Relaxed structures from a DFT study of an O vacancy in amorphous In-Ga-Zn oxide (In:Ga:Zn = 2:1:1)

They can include metastable forms and reference structures, such as a clean host or a free molecule. Learned potentials proposed many of the starting structures, and made any amorphous part.

A periodic cell (Ga18In36O98Zn18, charge +2), relaxed in HSE06:
170
Lattice="13.1901 0 0 0 13.1901 0 0 0 13.1901" pbc="T T T"
O 4.381 6.567 0.126
O 13.107 13.027 0.145
In 7.168 1.966 0.206
O 3.024 4.061 0.232
O 1.272 10.33 0.381
O 10.669 1.141 0.459
In 5.43 11.776 0.504
In 9.86 9.26 0.642
O 9.847 11.324 0.602
Ga 9.205 4.822 0.652
O 11.028 4.868 0.729
Zn 4.737 4.867 0.913
Zn 7.076 7.37 0.948
Ga 1.873 2.882 1.104
O 0.059 3.184 1.108
O 11.815 8.806 1.147
O 4.183 10.102 1.119
O 8.509 3.179 1.305
O 2.108 6.861 1.466
Zn 12.249 1.499 1.631
In 3.84 8.129 1.562
O 7.693 0.619 1.682
In 0.681 11.868 1.74
Ga 8.69 12.155 1.808
O 8.152 5.743 1.933
O 8.498 8.432 1.931
O 7.121 11.219 1.939
Zn 9.603 1.652 2.195
O 4.819 12.934 2.238
O 5.792 7.884 2.453
In 11.878 4.545 2.607
O 2.529 2.497 2.738
O 5.472 4.82 2.732
Zn 6.882 9.532 2.792
O 0.017 0.391 2.937
Ga 6.342 0.479 2.948
In 7.354 3.953 2.948
O 12.397 10.889 2.929
O 9.864 12.988 2.935
O 11.121 2.651 2.989
Ga 12.072 9.091 3.001
O 2.132 11.353 3.03
Ga 3.695 12.152 3.443
O 5.864 2.249 3.453
In 1.685 6.622 3.495
In 9.047 6.993 3.451
O 3.125 8.213 3.546
O 0.428 4.916 3.647
In 4.01 3.525 3.73
O 10.731 5.845 3.776
O 0 7.898 3.795
Zn 1.444 1.41 3.961
In 5.202 6.604 4.015
O 10.504 8.584 4.008
In 11.583 12.553 4.024
O 8.425 2.925 4.341
O 3.412 5.511 4.266
O 4.681 10.81 4.275
O 7.149 13.131 4.489
O 2.79 0.059 4.712
O 7.424 9.779 4.658
Zn 10.324 2.739 4.823
O 7.347 6.629 4.796
Zn 1.404 11.673 4.84
Ga 3.648 9.36 4.854
Zn 9.354 9.767 5.091
In 11.857 7.066 5.203
In 6.829 1.962 5.414
O 10.443 11.294 5.396
O 10.837 0.906 5.465
In 6.245 11.474 5.507
O 0.744 2.2 5.576
O 3.476 2.831 5.571
In 0.302 4.183 5.612
O 4.764 7.987 5.607
O 13.012 12.274 5.717
O 2.305 10.211 5.765
O 11.488 3.722 6.05
O 6.048 3.857 6.113
In 6.918 8.445 6.237
O 0.316 6.138 6.277
In 9.366 12.925 6.283
O 5.343 0.154 6.435
Zn 12.56 1.136 6.416
Zn 7.353 5.345 6.496
In 3.362 0.866 6.58
O 10.506 6.474 6.693
O 12.149 8.742 6.785
Ga 4.348 3.818 6.858
O 8.872 9.045 6.937
In 11.964 10.839 6.871
O 7.992 1.256 7.005
O 7.808 11.714 6.975
O 5.649 10.043 7.051
O 8.757 4.208 7.158
Ga 10.516 4.741 7.227
O 6.473 6.853 7.524
In 4.259 7.274 7.524
Zn 0.502 7.615 7.559
Zn 10.387 8.035 7.727
In 2.13 10.559 7.747
O 3.894 5.269 7.886
O 2.348 8.263 7.867
O 2.454 12.707 7.946
O 4.096 2.351 7.952
O 10.426 11.926 8.044
In 6.604 13.08 8.064
O 12.747 1.184 8.316
In 8.271 2.69 8.52
In 8.724 10.451 8.527
O 0.146 10.924 8.504
Zn 0.673 12.975 8.887
O 9.979 1.648 9.05
O 11.132 4.41 8.964
In 5.299 10.092 9.093
O 10.526 9.273 9.321
O 6.57 1.494 9.442
Zn 7.013 7.273 9.395
O 4.645 8.15 9.412
Ga 9.98 13.065 9.438
Ga 4.845 2.157 9.548
O 3.128 10.423 9.55
In 11.851 2.525 9.567
O 8.918 6.906 9.59
O 0.279 7.963 9.618
O 5.428 12.137 9.585
O 8.288 12.324 9.616
O 7.25 9.4 9.661
Zn 4.09 5.251 9.84
O 7.957 4.083 9.925
Zn 12.433 9.787 9.872
In 2.486 8.311 10.047
In 3.317 12.407 10.333
In 9.715 5.101 10.457
O 3.707 1.218 10.582
O 5.798 6.241 10.639
Ga 9.91 8.06 10.611
O 4.821 3.631 10.651
O 1.271 12.79 10.706
O 2.952 6.398 10.85
Ga 12.923 6.824 11.028
O 10.82 0.084 11.06
O 11.11 6.728 11.116
In 6.868 13.057 11.068
O 13.06 2.215 11.312
O 10.623 3.277 11.426
In 6.674 4.557 11.42
O 0.409 5.245 11.72
Ga 4.884 7.49 11.742
Zn 7.343 9.641 11.682
O 8.277 1.344 11.8
O 12.092 10.249 11.801
O 3.436 8.78 11.899
Ga 0.885 0.817 11.983
Ga 10.066 1.59 11.982
O 9.162 8.944 11.983
O 6.848 11.392 12.246
In 4.075 2.268 12.346
O 8.48 5.309 12.27
O 0.695 7.814 12.254
O 3.73 11.825 12.304
In 12.343 3.844 12.521
O 6.376 8.229 12.573
In 11.385 12.09 12.637
O 5.619 0.767 12.677
In 2.138 6.068 12.756
Ga 3.004 10.284 12.888
Ga 13.095 9.235 13.015
O 2.223 1.512 13.082
O 5.845 3.561 13.123

A periodic cell (Ga18In36O98Zn18, charge +2), relaxed in r2SCAN:
170
Lattice="13.1901 0 0 0 13.1901 0 0 0 13.1901" pbc="T T T"
O 4.383 6.554 0.106
O 13.104 13.051 0.146
In 7.18 2.024 0.285
O 3.011 4.051 0.251
O 1.288 10.337 0.363
O 10.62 1.084 0.45
In 5.452 11.8 0.5
Ga 9.214 4.805 0.615
In 9.884 9.279 0.629
O 9.832 11.342 0.612
O 11.038 4.857 0.718
Zn 4.756 4.863 0.893
Zn 7.108 7.387 0.92
Ga 1.851 2.857 1.113
O 0.034 3.157 1.122
O 11.841 8.773 1.131
O 4.194 10.127 1.137
O 8.49 3.246 1.407
O 2.099 6.883 1.46
In 3.861 8.132 1.537
Zn 12.153 1.474 1.637
O 7.698 0.635 1.722
In 0.691 11.879 1.721
O 8.182 5.845 1.797
Ga 8.695 12.175 1.831
O 8.501 8.505 1.944
O 7.112 11.242 1.966
O 4.801 12.95 2.234
O 5.82 7.882 2.443
Zn 9.449 1.722 2.461
In 11.909 4.498 2.599
O 2.509 2.453 2.744
O 5.458 4.794 2.691
Zn 6.864 9.545 2.791
O 0.007 0.39 2.929
O 12.396 10.879 2.904
Ga 6.323 0.484 2.963
O 11.13 2.618 3.026
Ga 12.099 9.077 2.984
O 2.126 11.303 3.024
O 9.847 13.002 2.991
In 7.434 4.198 3.127
In 9.101 6.997 3.37
Ga 3.684 12.13 3.418
O 5.836 2.229 3.509
In 1.705 6.6 3.502
O 3.179 8.169 3.549
O 0.471 4.872 3.646
In 4.016 3.491 3.695
O 10.746 5.801 3.764
O 0.024 7.889 3.794
Zn 1.426 1.372 3.956
In 5.201 6.576 3.987
O 10.527 8.561 4.002
In 11.596 12.539 4.025
O 4.7 10.786 4.231
O 8.477 2.78 4.253
O 3.416 5.48 4.302
O 7.386 6.084 4.518
O 7.183 13.09 4.481
O 2.779 0.024 4.702
O 7.409 9.697 4.683
Ga 3.678 9.342 4.843
Zn 1.397 11.636 4.828
Zn 10.352 2.737 4.89
Zn 9.35 9.717 5.084
In 11.871 7.044 5.2
In 6.805 1.924 5.419
O 10.437 11.25 5.373
O 10.852 0.886 5.481
In 6.205 11.498 5.499
O 0.81 2.124 5.631
O 3.478 2.842 5.56
In 0.398 4.142 5.622
O 4.84 7.988 5.599
O 2.319 10.18 5.742
O 13.023 12.243 5.722
O 11.572 3.691 6.062
In 9.322 12.887 6.204
O 6.104 3.778 6.254
O 0.349 6.123 6.271
O 5.327 0.187 6.424
Zn 12.564 1.103 6.431
In 6.875 8.593 6.405
Zn 7.407 5.307 6.452
In 3.302 0.88 6.569
O 10.489 6.457 6.67
O 12.139 8.703 6.786
Ga 4.352 3.799 6.865
In 11.951 10.806 6.874
O 7.995 1.207 6.991
O 8.832 4.143 7.031
O 8.892 9.044 6.958
O 7.778 11.659 6.966
O 5.529 10.113 7.087
Ga 10.571 4.723 7.209
O 6.537 6.833 7.464
In 4.244 7.266 7.504
Zn 0.492 7.601 7.558
In 2.146 10.535 7.734
Zn 10.363 7.98 7.766
O 3.901 5.266 7.877
O 2.34 8.25 7.862
O 3.98 2.359 7.974
O 10.417 11.928 8.024
O 2.454 12.688 7.97
In 6.596 13.06 8.07
O 12.718 1.128 8.329
In 8.24 2.704 8.451
O 0.149 10.905 8.508
In 8.764 10.471 8.561
Zn 0.646 12.925 8.896
O 9.97 1.694 9.007
O 11.183 4.435 8.95
In 5.278 10.097 9.168
O 10.548 9.288 9.325
O 6.547 1.518 9.419
Zn 7.05 7.227 9.374
O 4.654 8.129 9.396
Ga 9.983 13.111 9.388
Ga 4.809 2.156 9.531
O 8.978 6.937 9.516
In 11.857 2.518 9.569
O 0.255 7.955 9.59
O 7.257 9.385 9.641
O 3.103 10.404 9.577
O 5.418 12.151 9.612
O 8.28 12.368 9.603
O 7.934 4.186 9.775
Zn 4.108 5.258 9.822
Zn 12.439 9.801 9.89
In 2.459 8.31 10.07
In 3.295 12.414 10.317
In 9.736 5.099 10.414
O 3.697 1.221 10.604
O 4.812 3.638 10.626
O 5.838 6.237 10.618
Ga 9.931 8.071 10.615
O 1.244 12.759 10.717
O 2.985 6.398 10.847
O 10.8 0.121 11.028
Ga 12.925 6.827 11.019
O 11.111 6.73 11.144
In 6.871 13.112 11.084
O 13.096 2.227 11.305
O 10.633 3.274 11.396
In 6.689 4.502 11.362
O 0.42 5.255 11.717
Ga 4.899 7.474 11.718
Zn 7.339 9.65 11.675
O 8.236 1.462 11.793
O 12.063 10.263 11.809
O 3.473 8.787 11.904
Ga 0.893 0.813 11.983
Ga 10.039 1.608 11.989
O 9.141 8.924 11.981
O 8.503 5.235 12.203
O 0.739 7.855 12.193
O 6.885 11.406 12.235
O 3.746 11.84 12.294
In 4.082 2.262 12.37
In 12.351 3.84 12.516
O 6.372 8.246 12.571
In 11.354 12.149 12.644
O 5.644 0.769 12.729
In 2.155 6.053 12.758
Ga 3.027 10.296 12.883
Ga 13.107 9.249 12.995
O 2.228 1.483 13.101
O 5.825 3.563 13.087

A periodic cell (Ga18In36O98Zn18, charge +2), relaxed in HSE06:
170
Lattice="13.1901 0 0 0 13.1901 0 0 0 13.1901" pbc="T T T"
O 4.38 6.565 0.134
O 13.099 13.024 0.138
O 3.015 4.057 0.228
In 7.163 2.017 0.268
O 1.287 10.325 0.369
O 10.627 1.155 0.481
In 5.442 11.781 0.504
Ga 9.21 4.797 0.611
In 9.867 9.29 0.639
O 9.844 11.348 0.603
O 11.032 4.844 0.718
Zn 4.748 4.851 0.892
Zn 7.109 7.387 0.954
Ga 1.867 2.871 1.101
O 0.053 3.168 1.108
O 11.817 8.803 1.143
O 4.199 10.083 1.112
O 8.469 3.241 1.388
O 2.112 6.862 1.468
Zn 12.2 1.49 1.645
In 3.851 8.119 1.583
O 7.686 0.632 1.705
In 0.679 11.864 1.729
O 8.199 5.834 1.809
Ga 8.691 12.178 1.82
O 7.128 11.223 1.945
O 8.513 8.494 1.956
O 4.817 12.926 2.234
Zn 9.527 1.706 2.308
O 5.809 7.877 2.468
In 11.903 4.517 2.592
O 2.521 2.481 2.734
O 5.47 4.774 2.691
Zn 6.876 9.544 2.808
O 0.01 0.377 2.929
O 12.399 10.877 2.924
Ga 6.324 0.494 2.959
O 11.135 2.642 3.013
Ga 12.086 9.078 2.998
O 2.131 11.336 3.017
O 9.861 12.999 2.957
In 7.439 4.194 3.111
In 9.109 6.989 3.373
Ga 3.69 12.141 3.429
O 5.822 2.217 3.526
In 1.699 6.604 3.498
O 0.452 4.896 3.642
O 3.129 8.198 3.56
In 4.024 3.489 3.716
O 10.759 5.824 3.756
O 0.01 7.884 3.794
Zn 1.438 1.389 3.95
In 5.231 6.553 3.995
O 10.516 8.563 4.015
In 11.583 12.54 4.026
O 4.698 10.799 4.248
O 8.456 2.84 4.28
O 3.436 5.492 4.273
O 7.388 6.095 4.509
O 7.163 13.101 4.479
O 2.788 0.039 4.705
O 7.411 9.707 4.696
Ga 3.675 9.353 4.846
Zn 1.404 11.648 4.83
Zn 10.341 2.724 4.855
Zn 9.353 9.732 5.102
In 11.87 7.047 5.202
In 6.84 1.941 5.406
O 10.437 11.267 5.396
O 10.841 0.882 5.48
In 6.22 11.508 5.501
O 0.762 2.167 5.584
O 3.467 2.834 5.569
In 0.342 4.159 5.606
O 4.833 7.985 5.582
O 13.013 12.246 5.712
O 2.333 10.203 5.757
O 11.531 3.706 6.05
O 6.082 3.782 6.215
O 0.328 6.12 6.272
In 9.352 12.895 6.267
O 5.338 0.154 6.442
Zn 12.562 1.123 6.423
Zn 7.391 5.298 6.444
In 6.871 8.598 6.399
In 3.345 0.862 6.569
O 10.506 6.463 6.683
O 12.141 8.725 6.788
Ga 4.35 3.788 6.866
In 11.961 10.823 6.873
O 7.994 1.217 6.997
O 8.878 9.053 6.969
O 7.792 11.679 6.979
O 8.808 4.159 7.085
O 5.559 10.12 7.07
Ga 10.549 4.727 7.213
O 6.536 6.843 7.441
In 4.237 7.25 7.466
Zn 0.494 7.602 7.558
Zn 10.38 8.01 7.743
In 2.138 10.55 7.738
O 2.342 8.249 7.842
O 3.909 5.262 7.87
O 2.453 12.693 7.944
O 4.021 2.339 7.965
O 10.421 11.924 8.051
In 6.601 13.06 8.075
O 12.732 1.161 8.324
In 8.259 2.688 8.473
O 0.151 10.911 8.499
In 8.755 10.466 8.565
Zn 0.675 12.96 8.885
O 9.971 1.664 9.032
O 11.152 4.412 8.953
In 5.277 10.099 9.133
O 4.664 8.128 9.32
O 10.536 9.272 9.33
O 6.56 1.499 9.426
Zn 7.01 7.246 9.367
Ga 9.975 13.088 9.429
Ga 4.829 2.149 9.531
In 11.848 2.516 9.57
O 8.927 6.919 9.571
O 0.287 7.955 9.614
O 7.242 9.401 9.643
O 3.119 10.409 9.553
O 5.423 12.14 9.607
O 8.282 12.345 9.623
O 7.934 4.139 9.816
Zn 4.081 5.261 9.829
Zn 12.446 9.78 9.877
In 2.507 8.289 10.024
In 3.313 12.402 10.34
In 9.719 5.091 10.419
O 3.723 1.207 10.597
O 4.814 3.636 10.61
O 5.801 6.254 10.643
Ga 9.917 8.055 10.617
O 1.272 12.784 10.706
O 2.934 6.386 10.839
Ga 12.931 6.822 11.028
O 10.791 0.103 11.065
O 11.115 6.721 11.107
In 6.867 13.098 11.09
O 13.072 2.212 11.306
O 10.631 3.268 11.403
In 6.676 4.525 11.36
O 0.409 5.244 11.728
Zn 7.351 9.654 11.677
O 8.245 1.416 11.819
Ga 4.917 7.485 11.78
O 12.09 10.253 11.804
O 3.488 8.783 11.857
Ga 0.888 0.814 11.983
Ga 10.042 1.605 12.004
O 9.166 8.944 11.983
O 8.494 5.227 12.208
O 0.705 7.819 12.249
O 6.859 11.405 12.238
In 4.082 2.264 12.348
O 3.741 11.812 12.304
In 12.345 3.832 12.515
O 6.402 8.241 12.588
In 11.376 12.104 12.628
O 5.631 0.775 12.715
In 2.141 6.06 12.758
Ga 3.023 10.263 12.879
Ga 13.101 9.237 13.011
O 2.227 1.503 13.08
O 5.824 3.562 13.064

A periodic cell (Ga18In36O98Zn18, charge +2), relaxed in r2SCAN:
170
Lattice="13.1901 0 0 0 13.1901 0 0 0 13.1901" pbc="T T T"
O 2.083 1.348 0.115
In 7.044 1.875 0.058
O 11.058 1.859 0.316
O 2.946 4.247 0.328
O 1.152 10.275 0.328
O 6.172 5.321 0.369
In 9.313 9.693 0.485
Ga 9.341 4.855 0.553
O 11.153 4.957 0.661
In 5.756 11.437 0.719
Zn 6.863 7.064 0.9
O 11.485 9.124 0.95
O 5.01 2.258 0.997
Zn 4.745 4.276 0.976
O 8.479 3.188 1.061
O 4.103 10.227 1.058
Ga 2.006 2.923 1.155
O 0.202 3.321 1.153
O 2.454 6.823 1.421
In 3.804 8.323 1.627
In 0.561 11.874 1.635
Zn 12.388 1.7 1.712
Zn 9.746 1.817 1.842
O 8.299 8.409 1.787
O 8.417 5.676 1.964
O 4.51 12.873 1.983
O 7.191 1.025 2.099
O 7.27 11.236 2.187
O 5.697 7.845 2.423
Ga 5.385 1.234 2.482
O 9.803 0.022 2.642
In 11.929 4.661 2.568
O 2.588 2.506 2.846
In 7.475 4 2.803
Ga 11.898 9.187 2.781
O 13.171 0.415 2.862
Zn 6.939 9.42 2.86
O 12.284 10.979 2.882
O 2.013 11.296 2.939
Ga 8.047 12.753 2.896
O 11.082 2.788 2.964
O 5.478 4.519 3.019
In 9.112 7.057 3.345
Ga 3.594 12.063 3.358
O 0.535 4.96 3.535
In 1.675 6.717 3.48
O 13.088 7.967 3.471
O 2.976 8.376 3.547
O 10.806 5.933 3.775
Zn 1.401 1.352 3.887
O 10.424 8.677 3.914
In 11.453 12.656 3.907
In 5.23 6.469 3.966
O 5.163 1.871 4.139
In 3.819 3.534 4.197
O 4.71 10.842 4.214
O 3.351 5.56 4.348
O 8.258 2.96 4.37
O 2.733 0.005 4.626
Zn 10.209 2.751 4.739
O 7.376 6.585 4.696
O 7.373 9.756 4.708
Zn 1.26 11.593 4.711
O 7.561 12.929 4.679
Ga 3.703 9.38 4.881
In 11.897 7.261 5.106
Zn 9.308 9.769 5.098
O 10.355 11.336 5.27
O 10.755 0.936 5.368
In 6.768 1.83 5.463
O 0.748 2.245 5.456
In 0.33 4.252 5.506
O 4.785 7.932 5.488
In 6.217 11.452 5.617
O 12.956 12.345 5.593
O 2.344 10.307 5.701
O 11.527 3.692 5.913
O 0.434 6.272 6.031
O 3.442 2.816 6.221
Zn 7.376 5.216 6.2
In 6.908 8.368 6.234
In 9.229 12.908 6.196
Zn 12.49 1.244 6.277
O 6.088 3.719 6.433
O 5.411 0.142 6.525
In 3.397 0.737 6.454
O 10.641 6.514 6.607
O 12.283 8.829 6.645
In 11.929 10.899 6.74
O 8.844 9.023 6.907
O 8.025 1.247 7.019
O 8.836 4.293 7.036
O 5.461 9.893 6.997
Ga 10.61 4.763 7.08
O 7.708 11.662 7.164
Ga 4.481 3.861 7.351
O 6.417 6.693 7.385
Zn 0.575 7.661 7.395
In 4.25 7.346 7.469
In 2.129 10.601 7.681
O 3.64 5.45 7.804
Zn 10.107 7.826 7.8
O 2.358 8.355 7.804
O 10.413 11.972 7.938
O 2.483 12.781 7.949
O 12.689 1.176 8.18
In 6.677 13.109 8.322
In 8.209 2.843 8.42
O 0.136 10.979 8.391
In 8.771 10.439 8.561
O 11.287 4.47 8.792
Zn 0.598 12.997 8.823
O 9.945 1.785 8.992
Zn 7.223 6.284 9.078
In 5.296 10.097 9.067
O 4.418 3.41 9.152
Ga 10.05 0.001 9.288
O 6.697 1.683 9.323
O 9.046 6.939 9.345
O 10.526 9.254 9.25
In 11.914 2.569 9.467
O 4.534 8.171 9.489
O 3.052 10.458 9.525
O 5.336 12.092 9.522
O 0.351 7.871 9.562
O 7.226 9.499 9.631
Zn 12.47 9.645 9.573
O 7.914 4.444 9.736
Zn 3.917 5.151 9.769
O 8.471 12.281 9.777
In 2.388 8.43 10.023
In 3.335 12.516 10.122
Ga 5.272 2.258 10.278
In 9.875 5.095 10.299
O 5.721 6.019 10.388
Ga 9.945 8.046 10.575
O 1.29 12.886 10.607
O 11.055 0.204 10.847
O 3.932 1.197 10.878
O 3.121 6.382 11.031
O 11.155 6.713 10.957
Ga 12.943 6.737 10.964
O 13.148 2.249 11.233
O 10.694 3.313 11.216
Ga 4.745 7.428 11.269
Zn 7.169 9.027 11.49
O 12.249 10.028 11.474
In 6.864 4.845 11.649
O 0.423 5.133 11.575
O 6.012 2.984 11.796
In 7.985 12.292 11.817
Ga 10.278 1.617 11.887
O 3.25 8.812 11.916
Ga 0.861 0.833 11.963
O 9.011 8.58 11.978
O 8.569 1.092 12.071
O 8.791 5.434 12.138
In 11.609 11.864 12.135
O 3.543 11.962 12.234
O 0.542 7.627 12.39
In 12.352 3.735 12.542
O 5.935 7.966 12.53
O 7.196 10.581 12.661
In 1.976 5.972 12.787
Ga 2.886 10.378 12.807
O 6.131 13.175 12.754
In 4.056 0.739 12.903
O 9.747 11.552 12.896
Ga 12.956 9.151 12.962
O 13.024 12.935 13.167

A periodic cell (Ga18In36O98Zn18, charge +2), relaxed in r2SCAN:
170
Lattice="13.1901 0 0 0 13.1901 0 0 0 13.1901" pbc="T T T"
O 13.03 12.859 0.017
O 2.071 1.309 0.075
In 7.103 1.945 0.136
O 5.172 7.005 0.183
O 11.146 1.81 0.338
O 2.993 4.24 0.362
O 1.218 10.255 0.378
Ga 9.298 4.825 0.554
In 9.503 9.555 0.57
O 11.125 4.94 0.698
In 5.712 11.403 0.727
Zn 4.831 4.198 0.822
O 4.919 2.124 0.96
O 11.582 9.018 1.018
Ga 2.039 2.871 1.11
O 4.164 10.082 1.127
O 8.691 3.144 1.224
O 0.242 3.334 1.154
Zn 6.884 7.047 1.158
O 2.281 6.877 1.457
In 3.947 8.102 1.634
In 0.597 11.843 1.701
Zn 12.489 1.681 1.755
O 8.341 8.407 1.836
Zn 9.884 1.771 1.922
O 8.207 5.699 1.901
O 7.21 1.048 2.12
O 7.313 11.247 2.115
O 4.54 12.776 2.078
Ga 5.386 1.163 2.461
In 11.969 4.617 2.576
O 5.819 7.903 2.666
O 9.839 13.166 2.671
O 2.569 2.421 2.799
In 7.473 3.872 2.825
O 5.522 4.613 2.769
O 0.021 0.371 2.915
Ga 11.926 9.147 2.878
Zn 6.978 9.503 2.92
O 12.257 10.948 2.882
Ga 8.065 12.756 2.898
O 11.223 2.726 3.045
O 2.03 11.322 3.04
In 9.069 6.991 3.396
In 1.69 6.725 3.5
O 3.043 8.335 3.54
Ga 3.618 12.059 3.496
O 0.529 4.975 3.621
O 13.098 7.949 3.615
O 10.761 5.865 3.734
O 10.418 8.614 3.946
Zn 1.46 1.319 3.977
O 5.285 2.012 4.032
In 3.84 3.575 3.964
In 11.475 12.627 3.96
In 5.313 6.433 4.07
O 3.416 5.579 4.296
O 4.73 10.808 4.297
O 8.31 2.914 4.397
O 7.576 12.928 4.687
O 2.796 0.013 4.78
Zn 10.253 2.747 4.783
O 7.4 6.583 4.815
O 7.41 9.81 4.763
Zn 1.317 11.637 4.829
Ga 3.716 9.328 4.899
In 11.871 7.124 5.138
Zn 9.341 9.74 5.132
O 10.365 11.318 5.326
O 10.735 0.908 5.414
In 6.773 1.861 5.488
O 0.655 2.158 5.489
In 0.357 4.174 5.564
O 4.771 7.881 5.59
O 2.322 10.216 5.723
In 6.213 11.487 5.679
O 12.947 12.299 5.657
O 3.227 2.948 5.868
O 11.521 3.701 5.965
O 0.369 6.186 6.164
In 6.901 8.398 6.248
In 9.207 12.909 6.236
O 5.986 3.834 6.258
Zn 12.452 1.167 6.351
Zn 7.369 5.259 6.446
O 5.428 0.189 6.515
In 3.423 0.91 6.64
O 10.508 6.477 6.577
O 12.156 8.743 6.765
In 11.918 10.858 6.806
O 8.868 9.018 6.947
O 5.484 9.914 7.032
O 7.976 1.262 7.093
Ga 4.338 3.761 7.1
O 8.819 4.183 7.054
Ga 10.567 4.744 7.124
O 7.698 11.707 7.233
O 6.447 6.769 7.527
In 4.243 7.233 7.534
Zn 0.547 7.623 7.46
In 2.174 10.569 7.695
Zn 10.314 7.93 7.757
O 2.366 8.266 7.826
O 3.69 5.271 7.955
O 10.414 11.971 7.977
O 2.502 12.73 7.992
O 12.692 1.144 8.247
O 4.153 2.308 8.233
O 0.175 10.944 8.411
In 6.626 13.175 8.37
In 8.237 2.803 8.532
In 8.789 10.447 8.562
O 11.271 4.469 8.836
Zn 0.64 12.975 8.845
O 9.954 1.722 9.06
In 5.286 10.019 9.101
Zn 7.294 7.221 9.195
O 10.603 9.346 9.295
O 9.209 7.014 9.352
Ga 10.05 13.132 9.374
O 6.704 1.7 9.546
In 11.896 2.559 9.501
O 4.549 8.038 9.513
O 7.26 9.304 9.518
O 3.083 10.398 9.543
O 5.363 12.025 9.542
O 0.376 7.875 9.587
O 7.995 4.445 9.737
Zn 12.543 9.7 9.673
Zn 3.731 5.101 9.842
Ga 5 2.31 9.875
O 8.477 12.208 9.858
In 2.444 8.379 10.046
In 3.361 12.479 10.135
In 9.884 5.15 10.347
O 5.079 4.022 10.543
Ga 10.092 8.104 10.596
O 1.321 12.836 10.638
O 11.031 0.159 10.941
O 3.966 1.195 10.867
Ga 12.999 6.733 10.989
O 6.463 7.032 11.04
O 3.149 6.391 11.109
O 11.217 6.73 11.063
O 13.141 2.225 11.249
O 10.677 3.307 11.259
In 6.847 4.925 11.368
Zn 7.272 8.889 11.464
O 0.442 5.123 11.627
Ga 4.7 7.446 11.592
O 12.215 10.015 11.578
Ga 10.269 1.612 11.945
O 3.432 8.86 11.895
In 7.897 12.241 11.871
Ga 0.817 0.776 11.971
O 9.097 8.625 11.986
O 8.556 1.078 12.132
O 8.761 5.468 12.162
O 0.683 7.684 12.321
In 11.52 11.841 12.266
O 3.617 11.905 12.282
O 6.87 10.47 12.434
In 12.335 3.713 12.572
O 6.179 0.002 12.821
In 4.056 0.698 12.865
In 1.974 5.938 12.866
Ga 2.96 10.33 12.919
Ga 13.037 9.133 13.004
O 9.634 11.458 12.976
O 6.495 3.948 13.123
